Relaxed surfaces of CaLaAg3 (Cmcm)

Miller indices refer to the conventional cell with roughly a = 3.8 Å, b = 28.2 Å, c = 4.8 Å. A slab's termination, or an adsorbate's site, needn't be the most stable one. Unless it was free, the lattice is the bulk crystal's, which may come from another functional.

A (010) slab (6 Ag, 2 Ca and 2 La atoms), relaxed in RPBE:
10
Lattice="3.9301 0 0 0 4.8263 0 0 0 27.5882" pbc="T T F"
Ca 0 1.207 7.88
Ag 1.965 3.62 8.766
Ag 1.965 1.207 10.296
La 0 3.62 11.685
Ag 1.965 1.207 13.094
Ag 1.965 3.62 14.495
La 0 1.207 15.903
Ag 1.965 3.62 17.292
Ag 1.965 1.207 18.823
Ca 0 3.62 19.708

A (010) slab with O added as an adsorbate (12 Ag, 4 Ca, 4 La and 1 O atoms), relaxed in RPBE with the first 10 atoms held:
21
Lattice="3.9301 4.8263 0 -3.9301 4.8263 0 0 0 27.5882" pbc="T T F"
Ca 0 1.207 6.63
Ca 0 6.033 6.63
Ag -1.965 3.62 7.516
Ag 1.965 3.62 7.516
Ag -1.965 6.033 9.046
Ag 1.965 6.033 9.046
La 0 3.62 10.435
La 0 8.446 10.435
Ag -1.965 6.033 11.844
Ag 1.965 6.033 11.844
Ag -1.965 3.622 13.226
Ag 1.965 3.619 13.286
La 0.006 1.187 14.687
La -0.006 6.013 14.687
Ag -1.965 3.556 16.007
Ag 1.965 3.489 16.119
Ag 1.965 5.924 17.487
Ag -1.965 5.977 17.602
Ca -0.163 3.601 18.683
Ca 0.163 8.428 18.683
O -1.965 4.367 19.387

A (010) slab with O added as an adsorbate (12 Ag, 4 Ca, 4 La and 1 O atoms), relaxed in RPBE with the first 10 atoms held:
21
Lattice="3.9301 4.8263 0 -3.9301 4.8263 0 0 0 27.5882" pbc="T T F"
Ca 0 1.207 6.63
Ca 0 6.033 6.63
Ag -1.965 3.62 7.516
Ag 1.965 3.62 7.516
Ag -1.965 6.033 9.046
Ag 1.965 6.033 9.046
La 0 3.62 10.435
La 0 8.446 10.435
Ag -1.965 6.033 11.844
Ag 1.965 6.033 11.844
Ag -1.965 3.62 13.228
Ag 1.965 3.62 13.274
La 0 1.207 14.673
La 0 6.033 14.673
Ag -1.965 3.62 16.015
Ag 1.965 3.62 16.097
Ag 1.965 6.014 17.49
Ag -1.965 6.051 17.49
Ca -0.158 3.62 18.739
Ca 0.158 8.446 18.739
O -1.965 3.62 19.672

A (010) slab with OH added as an adsorbate (12 Ag, 4 Ca, 1 H, 4 La and 1 O atoms), relaxed in RPBE with the first 10 atoms held:
22
Lattice="3.9301 4.8263 0 -3.9301 4.8263 0 0 0 27.5882" pbc="T T F"
Ca 0 1.207 6.63
Ca 0 6.033 6.63
Ag -1.965 3.62 7.516
Ag 1.965 3.62 7.516
Ag -1.965 6.033 9.046
Ag 1.965 6.033 9.046
La 0 3.62 10.435
La 0 8.446 10.435
Ag -1.965 6.033 11.844
Ag 1.965 6.033 11.844
Ag -1.965 3.619 13.243
Ag 1.965 3.62 13.258
La 0 1.205 14.67
La 0 6.031 14.67
Ag -1.965 3.616 16.042
Ag 1.965 3.614 16.071
Ag 1.965 5.976 17.493
Ag -1.965 6.078 17.498
Ca -0.161 3.609 18.62
Ca 0.161 8.435 18.62
O -1.965 3.541 19.985
H -1.965 3.193 20.889

A (010) slab (12 Ag, 4 Ca and 4 La atoms), relaxed in RPBE with the first 10 atoms held:
20
Lattice="3.9301 4.8263 0 -3.9301 4.8263 0 0 0 27.5882" pbc="T T F"
Ca 0 1.207 6.63
Ca 0 6.033 6.63
Ag -1.965 3.62 7.516
Ag 1.965 3.62 7.516
Ag -1.965 6.033 9.046
Ag 1.965 6.033 9.046
La 0 3.62 10.435
La 0 8.446 10.435
Ag -1.965 6.033 11.844
Ag 1.965 6.033 11.844
Ag -1.965 3.62 13.247
Ag 1.965 3.62 13.248
La -0.001 1.206 14.648
La 0.001 6.032 14.648
Ag -1.965 3.618 16.046
Ag 1.965 3.618 16.048
Ag -1.965 6.031 17.579
Ag 1.965 6.032 17.579
Ca -0.002 3.618 18.471
Ca 0.002 8.444 18.471

A (010) slab with N added as an adsorbate (12 Ag, 4 Ca, 4 La and 1 N atoms), relaxed in RPBE with the first 14 atoms held:
21
Lattice="3.9301 4.8263 0 -3.9301 4.8263 0 0 0 27.5882" pbc="T T F"
Ca 0 1.207 6.63
Ca 0 6.033 6.63
Ag -1.965 3.62 7.516
Ag 1.965 3.62 7.516
Ag -1.965 6.033 9.046
Ag 1.965 6.033 9.046
La 0 3.62 10.435
La 0 8.446 10.435
Ag -1.965 6.033 11.844
Ag 1.965 6.033 11.844
Ag -1.965 3.62 13.245
Ag 1.965 3.62 13.245
La 0 1.207 14.653
La 0 6.033 14.653
Ag -1.975 3.586 16.021
Ag 1.999 3.589 16.097
Ag -1.66 6.013 17.609
Ag 1.727 6.019 17.626
N -1.93 3.891 18.224
Ca 0.113 3.355 18.619
Ca -0.099 8.602 18.657

A (010) slab with N added as an adsorbate (12 Ag, 4 Ca, 4 La and 1 N atoms), relaxed in RPBE with the first 14 atoms held:
21
Lattice="3.9301 4.8263 0 -3.9301 4.8263 0 0 0 27.5882" pbc="T T F"
Ca 0 1.207 6.63
Ca 0 6.033 6.63
Ag -1.965 3.62 7.516
Ag 1.965 3.62 7.516
Ag -1.965 6.033 9.046
Ag 1.965 6.033 9.046
La 0 3.62 10.435
La 0 8.446 10.435
Ag -1.965 6.033 11.844
Ag 1.965 6.033 11.844
Ag -1.965 3.62 13.245
Ag 1.965 3.62 13.245
La 0 1.207 14.653
La 0 6.033 14.653
Ag -1.965 3.62 15.989
Ag 1.965 3.62 16.112
Ag -1.965 5.984 17.629
Ag 1.965 6.082 17.629
N -1.965 3.62 18.186
Ca 0.131 3.62 18.659
Ca -0.131 8.446 18.659

A (010) slab with H added as an adsorbate (12 Ag, 4 Ca, 1 H and 4 La atoms), relaxed in RPBE with the first 10 atoms held:
21
Lattice="3.9301 4.8263 0 -3.9301 4.8263 0 0 0 27.5882" pbc="T T F"
Ca 0 1.207 6.63
Ca 0 6.033 6.63
Ag -1.965 3.62 7.516
Ag 1.965 3.62 7.516
Ag -1.965 6.033 9.046
Ag 1.965 6.033 9.046
La 0 3.62 10.435
La 0 8.446 10.435
Ag -1.965 6.033 11.844
Ag 1.965 6.033 11.844
Ag -1.965 3.621 13.221
Ag 1.965 3.62 13.28
La -0.008 1.21 14.675
La 0.008 6.036 14.675
Ag -1.965 3.603 15.994
Ag 1.965 3.7 16.109
Ag -1.965 6.046 17.527
Ag 1.965 6.039 17.706
Ca -0.078 3.571 18.476
Ca 0.078 8.397 18.476
H -1.965 2.447 19.269

A (010) slab with CO added as an adsorbate (12 Ag, 1 C, 4 Ca, 4 La and 1 O atoms), relaxed in RPBE with the first 10 atoms held:
22
Lattice="3.9301 4.8263 0 -3.9301 4.8263 0 0 0 27.5882" pbc="T T F"
Ca 0 1.207 6.63
Ca 0 6.033 6.63
Ag -1.965 3.62 7.516
Ag 1.965 3.62 7.516
Ag -1.965 6.033 9.046
Ag 1.965 6.033 9.046
La 0 3.62 10.435
La 0 8.446 10.435
Ag -1.965 6.033 11.844
Ag 1.965 6.033 11.844
Ag -2.045 3.618 13.254
Ag 2.044 3.618 13.254
La -0.001 5.946 14.598
La -0.001 1.295 14.728
Ag -2.115 3.609 16.054
Ag 2.113 3.609 16.054
Ag -1.794 6.024 17.573
Ag 1.791 6.024 17.574
Ca -0.001 3.59 18.382
Ca -0.001 8.612 18.593
C -0.001 5.863 19.444
O -0.001 6.829 20.196

A (010) slab with CO added as an adsorbate (12 Ag, 1 C, 4 Ca, 4 La and 1 O atoms), relaxed in RPBE with the first 10 atoms held:
22
Lattice="3.9301 4.8263 0 -3.9301 4.8263 0 0 0 27.5882" pbc="T T F"
Ca 0 1.207 6.63
Ca 0 6.033 6.63
Ag -1.965 3.62 7.516
Ag 1.965 3.62 7.516
Ag -1.965 6.033 9.046
Ag 1.965 6.033 9.046
La 0 3.62 10.435
La 0 8.446 10.435
Ag -1.965 6.033 11.844
Ag 1.965 6.033 11.844
Ag -1.965 3.619 13.235
Ag 1.965 3.618 13.251
La 0 1.202 14.67
La 0 6.028 14.67
Ag -1.965 3.614 16.021
Ag 1.965 3.612 16.061
Ag 1.965 5.999 17.545
Ag -1.965 6.05 17.551
Ca -0.088 3.608 18.494
Ca 0.088 8.435 18.494
C -1.965 3.858 20.474
O -1.965 4.011 21.632

A (010) slab (12 Ag, 4 Ca and 4 La atoms), relaxed in RPBE with the first 10 atoms held:
20
Lattice="3.9301 4.8263 0 -3.9301 4.8263 0 0 0 27.5882" pbc="T T F"
Ca 0 1.207 6.63
Ca 0 6.033 6.63
Ag -1.965 3.62 7.516
Ag 1.965 3.62 7.516
Ag -1.965 6.033 9.046
Ag 1.965 6.033 9.046
La 0 3.62 10.435
La 0 8.446 10.435
Ag -1.965 6.033 11.844
Ag 1.965 6.033 11.844
Ag -1.996 3.619 13.249
Ag 1.995 3.619 13.249
La -0.001 6 14.609
La -0.001 1.236 14.668
Ag -2.025 3.626 16.051
Ag 2.023 3.626 16.051
Ag -1.655 6.036 17.592
Ag 1.653 6.036 17.592
Ca -0.001 3.372 18.413
Ca -0.001 8.712 18.484

A (131) slab (24 Ag, 8 Ca and 8 La atoms), relaxed in r2SCAN with the first 20 atoms held:
40
Lattice="6.0968 0 0 -2.4223 14.7918 0 0 0 25.4524" pbc="T T F"
Ag 0.313 5.404 10.668
Ag 2.137 0.881 10.798
Ca 3.361 6.241 10.935
Ag 1.538 11.301 10.976
La 5.185 2.2 11.218
La -1.511 12.592 11.386
Ag 2.137 3.49 11.628
Ca 0.313 8.551 11.669
Ag 1.538 13.911 11.806
Ag 3.361 9.388 11.936
Ag 3.96 4.498 13.517
Ag 3.361 14.767 13.646
Ca 0.912 5.335 13.783
Ag -0.912 10.395 13.824
La 2.735 1.294 14.066
La 2.137 11.686 14.235
Ag -0.313 2.584 14.476
Ca 3.96 7.645 14.518
Ag -0.912 13.005 14.654
Ag 0.912 8.482 14.784
Ag 2.782 6.356 7.989
Ca -0.198 7.13 8.091
Ag 4.409 1.742 8.184
Ag -1.976 12.21 8.296
La 1.57 3.218 8.545
La 1.092 13.52 8.729
Ag 4.606 4.405 8.752
Ca 2.855 9.46 8.829
Ag 0.382 0.085 8.87
Ag -0.2 10.233 9.058
Ag 1.425 3.653 16.394
Ca 4.467 4.426 16.624
Ag 0.843 13.8 16.583
La 0.133 0.366 16.723
Ag 2.715 9.481 16.7
La -0.345 10.668 16.908
Ag 3.2 1.676 17.157
Ag 2.913 12.144 17.268
Ca 1.423 6.756 17.362
Ag 4.54 7.53 17.463
